Relaxed point defects in SrCaMg4N4 (P21/m)

Each is one defect in a periodic cell, named by the atoms that it adds and removes. Nearby atoms may have rearranged, and its site needn't be the most stable one. Unless it was free, the lattice is the bulk crystal's, which may come from another functional.

Te in place of one N atom (Ca8Mg32N31Sr8Te, charge +1), loosely relaxed in r2SCAN:
80
Lattice="8.6457 -6.9659 -0.1796 -8.6457 -6.9659 0.1796 0.2372 -6.9659 -9.0351" pbc="T T T"
N 5.999 -14.855 -9.124
N 3.148 -16.548 -8.983
N 3.148 -9.578 -8.983
N -2.646 -18.238 -8.944
N -5.468 -13.063 -8.826
N 3.183 -13.063 -8.758
Mg 1.102 -16.594 -8.606
Mg 1.102 -9.533 -8.606
Mg 1.133 -13.063 -8.492
Mg -7.467 -13.064 -8.355
Mg 4.14 -14.879 -8.028
Mg -4.531 -14.802 -7.958
Mg -4.531 -11.325 -7.958
Mg 4.14 -11.248 -8.028
N 0.314 -18.302 -7.603
N 0.289 -14.832 -7.634
Ca -1.701 -13.063 -7.642
N 0.288 -11.295 -7.634
N 0.313 -7.826 -7.603
Ca -1.692 -16.51 -7.526
Ca 7.126 -13.063 -7.535
Ca -1.692 -9.617 -7.526
Sr 2.247 -16.449 -6.192
Sr 2.247 -9.678 -6.192
Sr 2.387 -13.064 -6.052
N 4.287 -14.808 -5.96
N 4.287 -11.319 -5.96
N -4.353 -14.857 -5.839
Sr -6.31 -13.063 -5.807
N -4.353 -11.269 -5.839
Mg 8.409 -11.282 -5.698
Mg -0.264 -14.78 -5.563
Mg -0.264 -11.347 -5.562
Mg -0.237 -7.879 -5.518
Mg 5.3 -9.628 -5.357
Mg -3.351 -13.063 -5.324
Mg 5.273 -13.063 -5.323
Mg -3.346 -9.533 -5.177
N -1.251 -16.526 -4.948
N -1.288 -13.064 -4.926
N -1.252 -9.601 -4.948
N -1.232 -6.097 -4.933
N 1.412 -7.885 -4.184
N 1.413 -4.309 -4.184
N 1.459 -14.801 -4.141
N 1.458 -11.325 -4.141
Mg 3.413 -8.275 -4.09
Mg 3.59 -11.35 -3.939
Mg -5.232 -10.887 -3.91
Mg -5.054 -7.811 -3.76
Mg 0.486 -13.063 -3.508
Mg 0.498 -9.586 -3.509
Mg 0.51 -6.097 -3.496
Mg -8.148 -9.574 -3.329
N 4.597 -9.659 -3.211
Sr 6.636 -7.976 -3.239
Sr -2.009 -11.184 -3.058
N -4.092 -6.097 -3.05
N -4.048 -9.502 -3.031
Sr -2.136 -7.808 -3.01
Sr -2.136 -4.386 -3.01
Te 4.135 -6.098 -2.945
Ca 1.99 -11.339 -1.558
N -0.074 -9.619 -1.457
Ca 2.032 -7.817 -1.45
Ca 2.032 -4.377 -1.451
N -0.074 -2.576 -1.457
N -0.022 -13.063 -1.433
Ca -6.655 -7.821 -1.379
N 0.036 -6.097 -1.415
Mg 4.779 -9.587 -1.08
Mg -3.866 -9.574 -0.9
Mg -3.895 -6.097 -0.937
Mg 7.746 -7.795 -0.675
Mg -0.857 -7.852 -0.553
Mg -0.857 -4.343 -0.553
Mg -0.9 -11.365 -0.495
Mg 4.912 -6.097 -0.536
N -2.897 -7.824 -0.085
N -2.897 -4.37 -0.085
